Relaxed point defects in LaYS3 (Pnma)

Each is one defect in a periodic cell, named by the atoms that it adds and removes. Nearby atoms may have rearranged, and its site needn't be the most stable one. Unless it was free, the lattice is the bulk crystal's, which may come from another functional.

P in place of one S atom (La12PS35Y12, charge +1), loosely relaxed in r2SCAN+rVV10:
60
Lattice="-7.4224 0 6.7621 0 -9.9833 6.7621 7.4224 9.9833 6.7621" pbc="T T T"
Y -0.044 0.06 3.353
S 0.477 -2.416 4.333
P 2.167 1.367 4.646
S 2.183 3.558 4.636
S -1.338 -5.655 5.547
S -1.447 0.684 5.55
S -3.305 -2.488 5.829
La 0.696 -7.476 6.486
Y -3.747 0.009 6.768
Y 3.68 0.159 6.755
La 0.448 2.459 6.833
Y 3.668 4.888 6.766
La -0.654 -2.484 6.945
S -4.072 2.544 7.677
S 1.332 -0.628 7.925
S 3.211 2.521 7.884
S 1.309 5.626 7.903
S 1.428 -4.239 8.03
S -6.021 -0.734 8.01
S -2.267 -4.291 8.907
S 5.079 5.655 8.884
S 5.095 9.232 8.933
S -2.357 -0.617 9.006
S -0.503 -7.485 9.064
S -0.113 2.45 9.549
La -4.377 -2.602 9.827
La 3.098 -2.336 9.831
La 3.049 7.435 9.915
Y -0.01 -5.063 10.124
Y 0.024 -0.157 10.235
La -2.807 2.409 10.225
Y 0.001 5.075 10.188
La -3.07 -7.472 10.359
La 4.445 2.476 10.406
S 0.431 7.527 11.12
S 0.547 -2.634 11.167
S -5.087 -5.619 11.296
S 2.381 0.616 11.31
S 2.37 4.332 11.308
S -5.109 -9.236 11.355
S -1.43 -5.687 12.299
S 6.067 0.666 12.338
S -1.44 4.263 12.296
S -1.336 0.615 12.383
S 4.077 -2.591 12.515
S -3.383 -2.379 12.538
La 0.696 2.514 13.215
Y -3.729 -4.915 13.491
Y 3.715 -0.059 13.513
Y 3.734 4.972 13.497
La -0.722 -2.456 13.743
La -0.704 7.486 13.743
S 3.308 2.468 14.429
S 1.414 -0.772 14.739
S 1.384 5.68 14.669
S -2.33 -4.275 15.705
S -2.306 -0.584 15.66
S -0.364 2.524 15.915
Y 0.037 0.033 16.886
Y -0.002 5.024 16.865

P in place of one S atom (La12PS35Y12, charge +3), loosely relaxed in r2SCAN+rVV10:
60
Lattice="-7.4224 0 6.7621 0 -9.9833 6.7621 7.4224 9.9833 6.7621" pbc="T T T"
Y -0.182 -0.254 3.527
P 1.747 2.03 3.915
S 0.564 -2.565 4.473
S 2.145 3.997 4.732
S -1.339 -5.761 5.557
S -1.455 0.758 5.59
S -3.29 -2.544 5.807
Y -3.728 -0.067 6.817
Y 3.73 0.005 6.792
La 0.481 2.551 6.808
Y 3.766 4.939 6.894
La -0.676 -2.594 7.031
S -4.045 2.517 7.614
S 3.257 2.45 7.701
S 1.304 -0.611 7.857
S 1.364 5.617 7.947
S 1.43 -4.249 8.123
S -5.979 -0.741 8.2
S -2.299 -4.574 8.912
S -2.304 -0.889 8.925
S 5.089 9.36 8.922
S 5.111 5.766 8.973
S 0.091 -7.579 9.362
S -0.2 2.503 9.465
La -4.348 -2.751 9.814
La 3.047 -2.338 9.906
La 3.06 7.549 9.919
Y -0.069 -4.874 10.24
Y -0.068 -0.077 10.161
La -2.844 2.823 10.198
Y 0.079 5.084 10.225
La -3.039 -7.493 10.376
La 4.412 2.402 10.36
S 0.451 7.546 11.091
S 0.484 -2.506 11.211
S -5.065 -9.312 11.338
S -5.088 -5.708 11.306
S 2.346 0.585 11.265
S 2.364 4.212 11.293
S -1.573 0.848 12.181
S 6.076 0.624 12.324
S -1.429 -5.643 12.372
S -1.351 4.418 12.378
S -3.313 -2.44 12.507
S 4.082 -2.583 12.555
La -6.664 -7.543 13.151
La 0.657 2.48 13.22
Y 3.707 4.903 13.444
Y -3.777 -4.922 13.514
Y 3.684 -0.052 13.468
La -0.659 7.496 13.695
La -0.696 -2.59 13.805
S 3.297 2.428 14.467
S 1.362 -0.755 14.67
S 1.382 5.639 14.673
S -2.296 -0.669 15.629
S -2.365 -4.362 15.782
S -0.407 2.496 15.892
Y 0.048 0.033 16.846
Y -0.016 4.967 16.869

P in place of one S atom (La12PS35Y12, atomic moments summing to 0.5 μB), loosely relaxed in r2SCAN+rVV10:
60
Lattice="-7.4224 0 6.7621 0 -9.9833 6.7621 7.4224 9.9833 6.7621" pbc="T T T"
Y -0.039 0.029 3.344
Y -0.004 -4.965 3.367
S 0.433 -2.453 4.342
P 2.252 0.933 4.596
S 2.264 3.952 4.612
S -1.437 0.697 5.537
S -1.359 -5.668 5.566
S -3.307 -2.495 5.812
La 0.692 -7.491 6.501
La 0.602 2.444 6.651
Y 3.667 4.934 6.735
Y -3.692 -4.995 6.774
Y -3.736 0.002 6.756
Y 3.713 0.089 6.767
La -0.677 -2.487 6.982
S -4.097 2.516 7.686
S 3.278 2.513 7.832
S -6.054 -0.718 7.945
S 1.367 -0.674 7.949
S 1.351 5.676 7.943
S 1.408 -4.259 7.994
S -2.295 -4.263 8.945
S 5.079 5.661 8.911
S 5.078 9.228 8.915
S -2.327 -0.649 8.959
S -0.48 -7.482 9.097
S -0.253 2.474 9.347
La -4.39 -2.499 9.873
La 3.058 -2.418 9.856
La 3.034 7.449 9.912
Y 0.024 -5.041 10.151
Y 0.02 -0.069 10.193
Y -0.002 5.031 10.168
La -2.917 2.443 10.295
La -3.049 -7.468 10.385
La 4.423 2.509 10.403
S 0.475 -2.558 11.134
S 0.414 7.506 11.115
S -5.102 -9.26 11.337
S -5.103 -5.659 11.327
S 2.355 0.683 11.326
S 2.346 4.322 11.344
S -1.405 -5.696 12.316
S 6.044 0.688 12.328
S -1.4 4.281 12.326
S -1.331 0.647 12.374
S 4.09 -2.541 12.528
S -3.347 -2.438 12.555
La 0.698 2.509 13.263
Y -3.718 -4.958 13.505
Y 3.706 -0.028 13.511
La -0.702 -2.468 13.747
La -0.707 7.464 13.748
S 3.313 2.484 14.467
S 1.402 -0.735 14.736
S 1.392 5.698 14.713
S -2.331 -4.286 15.705
S -2.306 -0.663 15.696
S -0.376 2.513 15.939
Y 0.017 0.015 16.898

P in place of one S atom (La12PS35Y12, charge +2, atomic moments summing to 0.6 μB), loosely relaxed in r2SCAN+rVV10:
60
Lattice="-7.4224 0 6.7621 0 -9.9833 6.7621 7.4224 9.9833 6.7621" pbc="T T T"
Y -0.148 -0.012 3.399
S 0.481 -2.438 4.364
P 2.159 1.548 4.62
S 2.212 3.679 4.604
S -1.358 -5.698 5.533
S -1.453 0.744 5.587
S -3.313 -2.481 5.843
La 0.671 -7.501 6.507
Y -3.746 0.012 6.789
Y 3.726 0.081 6.765
Y 3.7 4.926 6.785
La 0.385 2.578 6.863
La -0.672 -2.484 6.971
S -4.091 2.54 7.719
S 3.2 2.484 7.751
S 1.336 -0.624 7.898
S 1.296 5.579 7.884
S 1.413 -4.233 8.043
S -6.012 -0.69 8.095
S -2.29 -4.324 8.901
S 5.085 5.666 8.896
S 5.078 9.237 8.929
S -2.353 -0.633 9.012
S -0.432 -7.515 9.155
S -0.059 2.467 9.569
La -4.382 -2.619 9.815
La 3.094 -2.341 9.834
La 3.055 7.438 9.942
Y -0.052 -5.026 10.116
Y 0.022 -0.153 10.221
La -2.73 2.537 10.209
Y 0.02 5.102 10.207
La -3.085 -7.456 10.351
La 4.437 2.464 10.361
S 0.435 7.547 11.115
S 0.553 -2.623 11.165
S -5.106 -5.646 11.319
S 2.389 0.617 11.291
S 2.392 4.342 11.278
S -5.104 -9.237 11.37
S -1.449 -5.621 12.307
S -1.362 0.665 12.345
S 6.056 0.658 12.306
S -1.404 4.305 12.324
S 4.093 -2.587 12.508
S -3.375 -2.408 12.527
La 0.706 2.514 13.193
Y -3.763 -4.928 13.509
Y 3.705 -0.059 13.494
Y 3.73 4.963 13.481
La -0.712 -2.509 13.731
La -0.682 7.503 13.732
S 3.31 2.46 14.428
S 1.418 -0.812 14.726
S 1.384 5.687 14.675
S -2.292 -0.615 15.638
S -2.348 -4.329 15.737
S -0.384 2.517 15.872
Y 0.064 0.05 16.862
Y -0.001 5 16.87
